Relaxed structures from a DFT study of interstitial Si in HfZrO4 (P21)

They can include metastable forms and reference structures, such as a clean host or a free molecule. Learned potentials proposed many of the starting structures, and made any amorphous part.

A periodic cell (Hf32O128SiZr32, charge -2), relaxed in r2SCAN:
193
Lattice="10.1016 -10.1551 -0.0009 -10.1016 -10.1551 0.0009 -10.097 0 -10.5312" pbc="T T T"
Hf -13.955 -15.257 -10.351
Hf -8.954 -15.153 -10.354
Hf -13.928 -10.168 -10.402
Hf -3.882 -10.159 -10.338
Hf -8.925 -10.121 -10.348
Hf -13.986 -5.074 -10.326
Hf -8.905 -5.028 -10.341
O -7.978 -2.187 -10.01
O -2.915 -12.005 -9.863
O -7.912 -16.847 -9.82
O -12.96 -11.984 -9.837
O -7.904 -11.91 -9.835
O -7.896 -6.877 -9.829
O -2.876 -6.875 -9.846
O -12.922 -6.845 -9.801
O -15.109 -8.856 -9.421
O -5.243 -13.955 -9.332
O -10.302 -13.856 -9.321
O -0.259 -11.387 -9.289
O -5.274 -8.879 -9.333
O -10.282 -8.836 -9.293
O -10.304 -3.782 -9.312
O -5.233 -3.827 -9.331
O -10.296 -16.327 -9.162
O -15.351 -11.445 -9.172
O -5.238 -16.504 -9.052
O -10.288 -11.36 -9.135
O -5.263 -11.419 -9.121
O -5.218 -6.355 -9.1
O -10.266 -6.308 -9.122
O -0.726 -8.506 -8.985
Si -8.496 -20.043 -8.697
O -12.999 -14.512 -8.611
O -2.884 -14.516 -8.588
O -7.931 -14.414 -8.619
O -3.009 -9.569 -8.557
O -12.937 -9.485 -8.591
O -7.949 -9.432 -8.585
O -7.952 -4.441 -8.57
O -7.241 -18.827 -8.481
Zr -9.005 -17.659 -8.067
Zr -13.954 -12.696 -8.06
Zr -3.846 -12.656 -8.06
Zr -8.915 -12.629 -8.061
Zr -13.942 -7.629 -8.056
Zr -8.909 -7.572 -8.057
Zr -3.821 -7.648 -8.053
Zr -8.888 -2.443 -8.103
Zr -11.291 -15.169 -7.716
Zr -6.268 -15.189 -7.702
Zr -16.266 -10.27 -7.658
Zr -11.251 -10.115 -7.71
Zr -6.223 -10.12 -7.73
Zr -1.071 -10.08 -7.734
Zr -6.23 -5.073 -7.711
Zr -11.258 -5.031 -7.727
O -12.235 -11.988 -7.204
O -2.13 -12.012 -7.201
O -7.195 -11.938 -7.175
O -12.225 -6.913 -7.183
O -7.195 -6.93 -7.172
O -7.067 -2.066 -7.211
O -2.212 -6.824 -7.142
O -7.363 -16.788 -6.978
O -9.912 -13.922 -6.68
O -4.862 -13.942 -6.662
O -9.882 -3.767 -6.662
O -4.838 -3.825 -6.659
O -14.93 -8.877 -6.628
O -4.88 -8.863 -6.649
O -9.893 -8.847 -6.628
O -4.861 -16.5 -6.463
O -9.88 -11.387 -6.468
O -4.827 -11.394 -6.47
O -9.892 -6.315 -6.457
O -9.998 -16.429 -6.442
O -14.899 -11.448 -6.441
O 0.184 -11.397 -6.435
O 0.235 -8.772 -6.431
O -4.861 -6.347 -6.431
O -2.182 -14.501 -5.957
O -2.197 -9.353 -5.982
O -7.26 -14.367 -5.942
O 2.897 -9.48 -5.902
O -12.282 -9.412 -5.933
O -7.24 -9.411 -5.928
O -7.204 -4.425 -5.901
O -2.216 -4.29 -5.948
Hf -6.245 -17.775 -5.466
Hf -1.157 -12.681 -5.452
Hf -11.283 -12.666 -5.45
Hf -6.2 -12.648 -5.444
Hf -11.266 -7.595 -5.425
Hf -6.225 -7.594 -5.422
Hf -1.17 -7.579 -5.399
Hf -6.22 -2.583 -5.409
Hf -8.876 -15.269 -5.143
Hf -3.876 -15.23 -5.114
Hf -13.985 -10.133 -5.081
Hf -8.925 -10.125 -5.073
Hf -3.833 -10.125 -5.118
Hf 1.155 -10.115 -5.062
Hf -8.929 -5.061 -5.082
Hf -3.872 -5.08 -5.086
O -2.849 -17.026 -4.567
O 2.191 -11.992 -4.585
O -2.838 -11.936 -4.579
O -2.85 -1.778 -4.556
O -7.882 -11.924 -4.538
O -7.915 -6.893 -4.531
O -2.857 -6.852 -4.52
O 2.204 -6.895 -4.505
O -0.199 -13.95 -4.061
O -5.238 -13.95 -4.077
O -5.222 -8.865 -4.074
O -0.176 -3.819 -4.108
O -10.304 -8.872 -4.027
O -0.24 -8.857 -3.959
O 4.835 -8.868 -4.041
O -5.242 -3.825 -4.048
O -5.23 -16.498 -3.883
O -0.185 -16.49 -3.862
O -10.313 -11.418 -3.929
O -5.222 -11.419 -3.875
O -0.177 -11.406 -3.853
O 4.855 -11.413 -3.863
O -5.243 -6.345 -3.821
O -0.162 -6.332 -3.84
O -7.927 -14.529 -3.359
O -2.892 -14.521 -3.35
O -2.924 -19.582 -3.341
O 2.148 -14.537 -3.318
O 2.129 -9.463 -3.307
O -7.942 -9.45 -3.283
O -2.888 -9.449 -3.343
O -2.881 -4.359 -3.328
Zr -8.966 -12.748 -2.912
Zr -3.886 -17.748 -2.794
Zr -3.844 -12.682 -2.827
Zr 1.19 -12.674 -2.801
Zr -8.915 -7.59 -2.767
Zr -3.862 -7.582 -2.766
Zr 1.178 -7.601 -2.755
Zr -3.909 -2.532 -2.795
Zr -6.223 -15.253 -2.488
Zr -1.187 -15.225 -2.466
Zr -11.35 -10.154 -2.484
Zr -6.12 -10.085 -2.519
Zr -1.166 -10.118 -2.452
Zr 3.865 -10.128 -2.453
Zr -1.185 -5.086 -2.456
Zr -6.25 -5.089 -2.417
O -2.178 -17.046 -1.933
O -2.167 -11.965 -1.923
O 2.884 -11.971 -1.928
O -7.211 -6.922 -1.871
O -2.143 -6.91 -1.897
O 2.918 -6.933 -1.925
O -2.271 -1.794 -1.907
O -7.362 -11.807 -1.832
O -4.864 -13.959 -1.43
O 0.159 -13.943 -1.409
O -9.892 -8.972 -1.358
O -4.774 -8.892 -1.443
O 5.237 -8.87 -1.391
O 0.193 -3.86 -1.411
O -4.873 -3.809 -1.391
O 0.029 -1.442 -1.433
O -4.868 -11.432 -1.25
O 0.202 -8.872 -1.347
O -4.851 -16.489 -1.204
O 0.202 -16.505 -1.212
O 0.2 -11.405 -1.197
O 5.203 -11.41 -1.194
O 0.213 -6.347 -1.171
O -4.881 -6.35 -1.123
O -2.204 -14.485 -0.698
O 2.832 -14.438 -0.711
O -7.07 -9.38 -0.729
O -2.156 -9.403 -0.679
O 2.854 -9.4 -0.686
O 7.892 -9.412 -0.704
O -2.212 -4.361 -0.688
O 2.908 -4.417 -0.733
Hf -8.638 -10.551 -0.524
Hf -1.18 -17.779 -0.152
Hf -6.157 -12.773 -0.188
Hf -1.171 -12.665 -0.176
Hf 3.868 -12.68 -0.154
Hf 3.882 -7.602 -0.154
Hf -1.224 -2.556 -0.16
Hf -1.153 -7.585 -0.133
Hf -6.267 -7.615 -0.016

A periodic cell (Hf32O128SiZr32, charge -4), relaxed in r2SCAN:
193
Lattice="10.1016 -10.1551 -0.0009 -10.1016 -10.1551 0.0009 -10.097 0 -10.5312" pbc="T T T"
Hf -13.961 -15.248 -10.413
Hf -8.934 -15.21 -10.364
Hf -3.857 -10.18 -10.351
Hf -13.972 -10.131 -10.36
Hf -8.939 -10.145 -10.357
Hf -13.978 -5.069 -10.365
Hf -8.909 -5.063 -10.378
Hf -18.991 -10.194 -10.318
O -2.813 -6.896 -9.869
O -7.894 -17.036 -9.797
O -2.868 -12.013 -9.819
O -12.937 -11.936 -9.824
O -7.896 -11.949 -9.832
O -12.957 -6.87 -9.838
O -7.897 -6.866 -9.832
O -7.888 -1.855 -9.82
O -5.228 -3.816 -9.36
O -5.247 -13.951 -9.341
O -10.315 -13.949 -9.33
O -15.321 -8.866 -9.316
O -10.299 -8.874 -9.335
O -5.238 -8.885 -9.318
O -10.286 -3.816 -9.349
O -0.166 -8.936 -9.205
O -10.273 -6.346 -9.178
O -10.248 -16.497 -9.081
O -5.241 -16.482 -9.147
O -0.179 -11.451 -9.097
O -15.328 -11.425 -9.135
O -10.272 -11.414 -9.128
O -5.241 -11.417 -9.13
O -5.195 -6.354 -9.108
O -7.908 -19.593 -8.595
O -12.986 -14.544 -8.643
O -7.942 -14.499 -8.592
O -2.913 -14.544 -8.603
O -13.005 -9.468 -8.577
O -2.911 -9.484 -8.56
O -7.939 -9.443 -8.607
O -7.938 -4.391 -8.606
Zr -13.948 -12.687 -8.088
Zr -8.906 -12.68 -8.062
Zr -3.875 -12.682 -8.055
Zr -8.941 -7.596 -8.055
Zr -3.844 -7.607 -8.065
Zr -8.91 -17.768 -8.029
Zr -13.973 -7.581 -8.045
Zr -8.939 -2.557 -8.028
Zr -11.286 -5.108 -7.762
Zr -6.205 -5.065 -7.752
Zr -11.273 -15.206 -7.732
Zr -6.205 -15.193 -7.734
Zr -16.32 -10.153 -7.73
Zr -1.176 -10.188 -7.668
Zr -11.286 -10.147 -7.729
Zr -6.225 -10.123 -7.735
O -12.176 -7.01 -7.281
O -7.22 -17.032 -7.19
O -12.227 -12.032 -7.216
O -7.21 -11.959 -7.177
O -7.203 -6.898 -7.201
O -2.15 -6.885 -7.205
O -7.213 -1.836 -7.195
O -2.174 -12.054 -7.143
O -9.903 -13.958 -6.664
O -4.9 -13.895 -6.685
O -14.988 -8.87 -6.674
O -9.928 -8.894 -6.69
O -4.887 -8.832 -6.677
O -9.953 -3.832 -6.699
O -4.834 -3.796 -6.693
O 0.182 -8.889 -6.629
O -9.913 -16.488 -6.46
O -4.879 -16.432 -6.538
O -14.953 -11.422 -6.485
O -9.891 -11.429 -6.476
O -4.861 -11.361 -6.464
O -9.873 -6.362 -6.539
O -4.849 -6.318 -6.459
O 0.159 -11.441 -6.419
O -2.199 -14.672 -6.006
O -7.247 -14.481 -5.954
O -7.237 -9.39 -5.966
O 2.822 -9.438 -5.984
O -2.23 -9.328 -5.991
O -2.173 -4.361 -5.969
O -7.201 -4.327 -5.999
O -12.259 -9.538 -5.919
Hf -6.249 -17.758 -5.488
Hf -11.259 -12.69 -5.433
Hf -6.193 -12.686 -5.436
Hf -11.328 -7.65 -5.396
Hf -6.246 -7.568 -5.426
Hf -1.171 -7.591 -5.43
Hf -6.217 -2.534 -5.439
Hf -1.329 -12.814 -5.302
Hf -8.907 -5.076 -5.154
Hf -8.91 -15.239 -5.087
Hf -13.984 -10.181 -5.077
Hf -8.888 -10.181 -5.112
Hf 1.152 -10.179 -5.09
Hf -3.913 -10.03 -5.106
Hf -3.871 -5.048 -5.096
O -3.142 -17.328 -4.94
Hf -3.819 -15.351 -4.94
O -7.898 -11.99 -4.566
O 2.211 -11.944 -4.577
O -2.846 -11.651 -4.591
O 2.099 -6.955 -4.623
O -2.855 -6.856 -4.577
O -2.907 -1.934 -4.646
O -7.886 -6.863 -4.548
O -10.194 -8.936 -4.151
O -0.147 -16.377 -4.058
O -0.011 -13.911 -4.136
O -0.223 -8.883 -4.067
O 4.768 -8.922 -4.088
O -5.232 -3.799 -4.082
O -0.181 -3.809 -4.069
O -5.51 -16.496 -4.019
O -5.187 -13.916 -4.044
O -5.278 -8.817 -4.043
O -10.299 -11.432 -3.866
O -5.256 -11.363 -3.88
O 4.815 -11.449 -3.892
O -5.224 -6.31 -3.865
O -0.206 -6.334 -3.856
O -0.198 -11.424 -3.809
O -2.453 -13.814 -3.742
O 2.218 -14.509 -3.361
O -3.082 -20.006 -3.26
O -7.925 -14.555 -3.338
O -7.941 -9.482 -3.324
O 2.125 -9.482 -3.321
O -2.905 -9.348 -3.33
O -2.893 -4.386 -3.331
O -3.403 -15.756 -2.976
Zr -4.069 -17.784 -2.873
Zr -3.856 -12.574 -2.856
Zr -8.924 -12.678 -2.798
Zr 1.184 -12.695 -2.807
Zr -9.062 -7.607 -2.783
Zr -3.875 -7.56 -2.785
Zr 1.183 -7.609 -2.812
Zr -3.856 -2.496 -2.82
Zr -1.31 -15.152 -2.552
Si -1.701 -17.656 -2.462
Zr -6.17 -15.212 -2.473
Zr 3.86 -10.164 -2.471
Zr -1.202 -10.112 -2.474
Zr -6.252 -5.086 -2.462
Zr -1.18 -5.054 -2.462
Zr -11.292 -10.098 -2.416
Zr -6.252 -10.107 -2.441
O -7.203 -11.991 -1.928
O 2.904 -11.993 -1.921
O -2.203 -11.856 -1.863
O -7.225 -6.923 -1.893
O -2.152 -6.887 -1.919
O 2.88 -6.939 -1.94
O -2.135 -1.927 -1.921
O -4.835 -13.913 -1.417
O 0.197 -13.915 -1.393
O -4.847 -8.851 -1.398
O 0.169 -8.864 -1.401
O 5.217 -8.908 -1.363
O -4.862 -3.8 -1.414
O 0.197 -3.813 -1.407
O -9.893 -11.453 -1.194
O -4.857 -11.384 -1.194
O 0.191 -11.387 -1.19
O 5.25 -11.43 -1.2
O -9.675 -8.965 -1.224
O -4.854 -6.334 -1.194
O 0.209 -6.333 -1.213
O 0.25 -16.462 -1.13
O 5.128 -6.349 -1.133
O -2.229 -14.423 -0.756
O 2.857 -14.488 -0.686
O -2.206 -9.37 -0.675
O 2.832 -9.432 -0.698
O -2.178 -4.371 -0.676
O 2.868 -4.333 -0.714
O -7.151 -9.487 -0.622
O 8.028 -9.632 -0.519
Hf -6.208 -12.685 -0.189
Hf -1.162 -12.667 -0.195
Hf 3.879 -12.693 -0.181
Hf -6.244 -7.61 -0.169
Hf -1.171 -7.589 -0.173
Hf -1.176 -2.533 -0.175
Hf -1.086 -17.849 -0.058
Hf 3.849 -7.642 -0.149

A periodic cell (Hf32O128SiZr32, charge -3, atomic moments summing to 0.7 μB), relaxed in r2SCAN:
193
Lattice="10.1016 -10.1551 -0.0009 -10.1016 -10.1551 0.0009 -10.097 0 -10.5312" pbc="T T T"
Hf -13.972 -15.238 -10.403
Hf -8.923 -15.197 -10.356
Hf -13.971 -10.124 -10.357
Hf -8.931 -10.136 -10.365
Hf -3.846 -10.148 -10.37
Hf -13.973 -5.058 -10.365
Hf -8.908 -5.061 -10.372
Hf -18.981 -10.198 -10.305
O -2.795 -6.875 -9.899
O -7.887 -17.035 -9.796
O -2.845 -11.966 -9.824
O -12.936 -11.92 -9.811
O -7.892 -11.943 -9.831
O -12.958 -6.859 -9.841
O -7.892 -6.863 -9.825
O -7.889 -1.858 -9.813
O -5.237 -3.809 -9.352
O -10.315 -13.942 -9.324
O -5.24 -13.938 -9.336
O -15.323 -8.86 -9.309
O -10.295 -8.873 -9.347
O -5.229 -8.873 -9.332
O -10.288 -3.81 -9.342
O -0.17 -8.918 -9.223
O -10.266 -6.343 -9.158
O -10.243 -16.484 -9.089
O -5.237 -16.472 -9.146
O -15.33 -11.419 -9.135
O -10.264 -11.412 -9.132
O -5.233 -11.402 -9.137
O -0.174 -11.441 -9.096
O -5.194 -6.344 -9.106
O -7.914 -19.594 -8.585
O -12.996 -14.537 -8.635
O -7.936 -14.497 -8.59
O -2.9 -14.523 -8.609
O -13.004 -9.453 -8.587
O -2.899 -9.468 -8.583
O -7.934 -9.43 -8.613
O -7.944 -4.391 -8.597
Zr -13.958 -12.687 -8.082
Zr -8.9 -12.679 -8.058
Zr -3.871 -12.666 -8.061
Zr -8.94 -7.601 -8.057
Zr -3.837 -7.601 -8.076
Zr -8.905 -17.76 -8.03
Zr -13.981 -7.577 -8.049
Zr -8.944 -2.558 -8.017
Zr -11.294 -10.163 -7.752
Zr -11.286 -5.097 -7.756
Zr -11.277 -15.198 -7.731
Zr -6.195 -15.183 -7.727
Zr -16.322 -10.154 -7.724
Zr -1.177 -10.18 -7.676
Zr -6.221 -10.116 -7.744
Zr -6.218 -5.066 -7.746
O -12.18 -7.006 -7.296
O -7.214 -17.028 -7.19
O -12.23 -12.037 -7.218
O -7.205 -11.951 -7.178
O -7.221 -6.888 -7.184
O -2.151 -6.876 -7.213
O -7.215 -1.841 -7.187
O -2.171 -12.049 -7.138
O -9.904 -13.958 -6.662
O -4.887 -13.886 -6.679
O -14.987 -8.869 -6.673
O -9.938 -8.906 -6.712
O -4.897 -8.817 -6.684
O -9.953 -3.834 -6.679
O -4.865 -3.795 -6.682
O 0.18 -8.887 -6.638
O -9.914 -16.484 -6.462
O -4.873 -16.428 -6.532
O -14.954 -11.424 -6.483
O -9.892 -11.433 -6.479
O -4.857 -11.351 -6.47
O -9.898 -6.375 -6.48
O -4.859 -6.316 -6.458
O 0.158 -11.439 -6.42
O -2.2 -14.664 -6.003
O -7.242 -14.474 -5.955
O -7.244 -9.382 -5.967
O 2.824 -9.437 -5.979
O -2.239 -9.316 -6.007
O -2.185 -4.351 -5.97
O -7.248 -4.337 -5.972
O -12.265 -9.548 -5.944
Hf -6.248 -17.754 -5.483
Hf -11.342 -7.691 -5.46
Hf -11.262 -12.692 -5.433
Hf -6.19 -12.679 -5.439
Hf -6.254 -7.565 -5.425
Hf -1.173 -7.588 -5.437
Hf -6.222 -2.532 -5.432
Hf -1.329 -12.803 -5.302
Hf -8.907 -15.237 -5.087
Hf -13.991 -10.176 -5.08
Hf -8.886 -10.193 -5.119
Hf 1.151 -10.176 -5.09
Hf -3.913 -10.018 -5.111
Hf -8.91 -5.102 -5.122
Hf -3.878 -5.047 -5.095
O -3.13 -17.333 -4.939
Hf -3.818 -15.339 -4.945
O -7.898 -11.991 -4.57
O 2.205 -11.952 -4.568
O -2.836 -11.627 -4.588
O 2.105 -6.947 -4.623
O -2.86 -6.848 -4.58
O -2.901 -1.914 -4.636
O -7.936 -6.877 -4.535
O -10.196 -8.946 -4.154
O -0.043 -13.964 -4.106
O -0.227 -8.888 -4.077
O 4.774 -8.916 -4.088
O -5.245 -3.797 -4.071
O -0.183 -3.812 -4.069
O -5.49 -16.501 -4.009
O -5.187 -13.913 -4.039
O -5.283 -8.811 -4.044
O -0.319 -16.497 -3.924
O -10.295 -11.438 -3.866
O -5.261 -11.355 -3.885
O 4.825 -11.441 -3.89
O -5.243 -6.306 -3.87
O -0.207 -6.339 -3.857
O -0.195 -11.445 -3.811
O -2.478 -13.787 -3.75
O -3.048 -19.938 -3.281
O -7.925 -14.551 -3.337
O 2.196 -14.535 -3.338
O -7.939 -9.492 -3.32
O 2.127 -9.479 -3.324
O -2.908 -9.337 -3.333
O -2.897 -4.379 -3.331
O -3.372 -15.754 -2.985
Zr -4.043 -17.779 -2.896
Zr -3.874 -12.552 -2.853
Zr -8.917 -12.681 -2.796
Zr 1.196 -12.691 -2.799
Zr -8.997 -7.65 -2.75
Zr -3.877 -7.551 -2.788
Zr 1.183 -7.608 -2.812
Zr -3.849 -2.492 -2.814
Si -1.623 -17.571 -2.536
Zr -6.173 -15.211 -2.472
Zr -1.33 -15.032 -2.524
Zr 3.865 -10.151 -2.475
Zr -1.206 -10.113 -2.481
Zr -6.238 -5.07 -2.452
Zr -1.179 -5.054 -2.464
Zr -11.263 -10.086 -2.446
Zr -6.241 -10.102 -2.432
O -7.199 -11.987 -1.925
O 2.907 -11.989 -1.92
O -2.2 -11.862 -1.861
O -7.199 -6.939 -1.9
O -2.155 -6.88 -1.92
O 2.874 -6.927 -1.937
O -2.138 -1.883 -1.92
O -4.835 -13.907 -1.415
O 0.195 -13.894 -1.373
O 0.167 -8.859 -1.411
O 5.22 -8.892 -1.381
O -4.841 -8.841 -1.39
O -4.857 -3.785 -1.407
O 0.198 -3.81 -1.407
O -9.895 -11.444 -1.194
O -4.855 -11.376 -1.197
O 0.195 -11.376 -1.193
O 5.254 -11.414 -1.202
O -9.664 -8.976 -1.22
O -4.851 -6.319 -1.196
O 0.203 -6.329 -1.204
O 0.296 -16.46 -1.141
O 5.14 -6.341 -1.14
O 2.865 -14.482 -0.683
O -2.233 -14.402 -0.739
O -2.203 -9.372 -0.681
O 2.838 -9.422 -0.704
O -2.182 -4.348 -0.685
O 2.87 -4.331 -0.709
O -7.147 -9.482 -0.619
O 7.998 -9.504 -0.603
Hf -6.21 -12.681 -0.184
Hf 3.887 -12.678 -0.176
Hf -1.156 -12.638 -0.174
Hf -6.232 -7.601 -0.158
Hf -1.174 -7.589 -0.174
Hf 3.853 -7.631 -0.161
Hf -1.168 -2.528 -0.178
Hf -1.042 -17.807 -0.083

A periodic cell (Hf32O128SiZr32, charge -1, atomic moments summing to 0.7 μB), relaxed in r2SCAN:
193
Lattice="10.1016 -10.1551 -0.0009 -10.1016 -10.1551 0.0009 -10.097 0 -10.5312" pbc="T T T"
Hf -13.979 -15.218 -10.361
Hf -8.952 -15.146 -10.391
Hf -8.92 -10.143 -10.358
Hf -3.88 -10.138 -10.361
Hf -8.925 -5.097 -10.371
Hf -19.115 -10.213 -10.324
Hf -13.99 -10.141 -10.341
Hf -13.995 -5.093 -10.346
O -7.898 -16.904 -9.854
O -2.942 -12.003 -9.877
O -7.936 -1.843 -9.911
O -7.907 -11.959 -9.837
O -12.959 -11.944 -9.82
O -12.963 -6.889 -9.832
O -7.919 -6.913 -9.847
O -2.859 -6.855 -9.846
O -10.288 -18.933 -9.353
O -5.268 -13.956 -9.327
O -10.308 -13.898 -9.325
O -0.421 -11.525 -9.337
O -15.317 -8.874 -9.323
O -10.295 -8.879 -9.334
O -5.269 -8.864 -9.314
O -10.291 -3.847 -9.348
O -5.24 -3.797 -9.326
O -10.336 -16.389 -9.177
O -5.25 -16.5 -9.108
O -15.343 -11.414 -9.133
O -10.281 -11.395 -9.124
O -5.261 -11.403 -9.136
O -10.29 -6.36 -9.129
O -5.24 -6.325 -9.124
O -2.917 -9.407 -8.663
O -7.819 -19.25 -8.602
O -13.007 -14.508 -8.605
O -7.973 -14.52 -8.595
O -2.902 -14.544 -8.604
O -12.982 -9.452 -8.6
O -7.955 -9.461 -8.593
O -7.938 -4.457 -8.63
Zr -8.922 -17.5 -8.124
Zr -13.99 -12.671 -8.058
Zr -8.92 -12.66 -8.056
Zr -3.886 -12.686 -8.091
Zr -13.983 -7.617 -8.052
Zr -8.913 -7.606 -8.062
Zr -3.866 -7.595 -8.076
Zr -8.904 -2.573 -8.133
Zr -1.23 -10.243 -7.82
Zr -11.317 -15.171 -7.716
Zr -6.232 -15.193 -7.719
Zr -11.282 -10.142 -7.727
Zr -6.228 -10.127 -7.727
Zr -11.273 -5.071 -7.734
Zr -6.23 -5.042 -7.708
Zr -16.34 -10.274 -7.58
Si 1.329 -10.159 -7.612
O -6.994 -2.216 -7.259
O -2.172 -12.054 -7.202
O -12.252 -12.003 -7.194
O -7.198 -11.975 -7.189
O -12.248 -6.921 -7.191
O -7.19 -6.928 -7.2
O -2.147 -6.895 -7.201
O -7.229 -16.961 -7.126
O -9.917 -13.945 -6.666
O -4.866 -13.939 -6.66
O -9.912 -8.879 -6.667
O -4.848 -8.876 -6.662
O 0.429 -8.888 -6.724
O -9.895 -3.811 -6.653
O -14.906 -8.864 -6.614
O -4.792 -3.837 -6.623
O -9.928 -16.48 -6.468
O -4.832 -16.466 -6.475
O -9.898 -11.411 -6.464
O -4.841 -11.402 -6.471
O -4.841 -6.353 -6.456
O -9.9 -6.348 -6.464
O -14.921 -11.431 -6.429
O 0.15 -11.418 -6.433
O -2.185 -14.508 -5.957
O -7.252 -14.449 -5.953
O -7.24 -9.411 -5.956
O -2.145 -9.402 -5.996
O -12.277 -9.429 -5.945
O -7.191 -4.455 -5.894
O -2.184 -4.34 -5.941
O 3.06 -9.369 -5.727
Hf -6.184 -17.723 -5.398
Hf -11.276 -12.673 -5.429
Hf -6.213 -12.662 -5.43
Hf -1.173 -12.707 -5.428
Hf -11.279 -7.611 -5.437
Hf -6.221 -7.608 -5.434
Hf -1.191 -7.618 -5.437
Hf -6.189 -2.61 -5.422
Hf -8.917 -15.222 -5.091
Hf -3.873 -15.211 -5.094
Hf -13.975 -10.119 -5.069
Hf -8.927 -10.14 -5.096
Hf -3.854 -10.132 -5.109
Hf -8.93 -5.09 -5.088
Hf -3.867 -5.088 -5.086
Hf 1.299 -10.187 -4.994
O -2.848 -17.016 -4.562
O 2.224 -11.999 -4.582
O -7.896 -11.936 -4.566
O -2.835 -11.934 -4.568
O -7.905 -6.898 -4.556
O -2.828 -6.89 -4.564
O -2.849 -1.792 -4.558
O 2.212 -6.855 -4.54
O -0.192 -13.958 -4.055
O -5.245 -13.933 -4.062
O -10.292 -8.873 -4.067
O -5.237 -8.877 -4.067
O -0.164 -8.88 -4.094
O -0.188 -3.798 -4.074
O 4.898 -8.832 -3.987
O -5.231 -3.826 -4.032
O -5.215 -16.463 -3.852
O -0.182 -16.494 -3.863
O -10.286 -11.415 -3.882
O -5.218 -11.393 -3.868
O 4.874 -11.407 -3.855
O -0.182 -6.343 -3.869
O -0.144 -11.429 -3.829
O -5.215 -6.352 -3.848
O -2.878 -9.439 -3.355
O -2.878 -19.581 -3.336
O -7.949 -14.521 -3.342
O -2.892 -14.501 -3.342
O 2.152 -14.545 -3.32
O -7.952 -9.451 -3.333
O 2.169 -9.449 -3.259
O -2.885 -4.371 -3.343
Zr -3.863 -17.739 -2.783
Zr -8.92 -12.674 -2.806
Zr -3.874 -12.662 -2.8
Zr 1.198 -12.697 -2.776
Zr -8.921 -7.606 -2.786
Zr -3.88 -7.625 -2.776
Zr 1.184 -7.595 -2.793
Zr -3.876 -2.53 -2.8
Zr -6.24 -15.205 -2.462
Zr -1.187 -15.209 -2.473
Zr -11.276 -10.135 -2.476
Zr -6.258 -10.149 -2.453
Zr -1.17 -10.14 -2.473
Zr -1.187 -5.085 -2.479
Zr 3.908 -10.126 -2.442
Zr -6.234 -5.087 -2.447
O -7.182 -12.01 -1.951
O -2.149 -17.038 -1.933
O -2.159 -11.971 -1.926
O 2.897 -11.971 -1.927
O -7.205 -6.928 -1.912
O -2.161 -6.93 -1.932
O 2.898 -6.902 -1.918
O -2.168 -1.829 -1.941
O -4.867 -13.947 -1.401
O 0.165 -13.935 -1.401
O -9.945 -8.869 -1.413
O -4.9 -8.886 -1.396
O 0.177 -8.88 -1.403
O 5.254 -8.864 -1.367
O -4.871 -3.81 -1.391
O 0.167 -3.813 -1.422
O -9.894 -11.416 -1.261
O -4.857 -16.48 -1.199
O 0.204 -16.47 -1.207
O -4.85 -11.411 -1.197
O 0.195 -11.411 -1.186
O 5.241 -11.409 -1.213
O -4.879 -6.36 -1.172
O 0.187 -6.354 -1.207
O -2.206 -14.472 -0.697
O 2.835 -14.447 -0.716
O -7.298 -9.443 -0.661
O -2.212 -9.416 -0.704
O 2.869 -9.414 -0.674
O 7.901 -9.415 -0.709
O -2.22 -4.399 -0.709
O 2.854 -4.344 -0.702
Hf -1.182 -17.746 -0.185
Hf -6.217 -12.687 -0.169
Hf -1.191 -12.66 -0.162
Hf 3.878 -12.674 -0.175
Hf -1.187 -7.621 -0.163
Hf 3.878 -7.602 -0.159
Hf -1.221 -2.576 -0.227
Hf -6.257 -7.649 -0.128
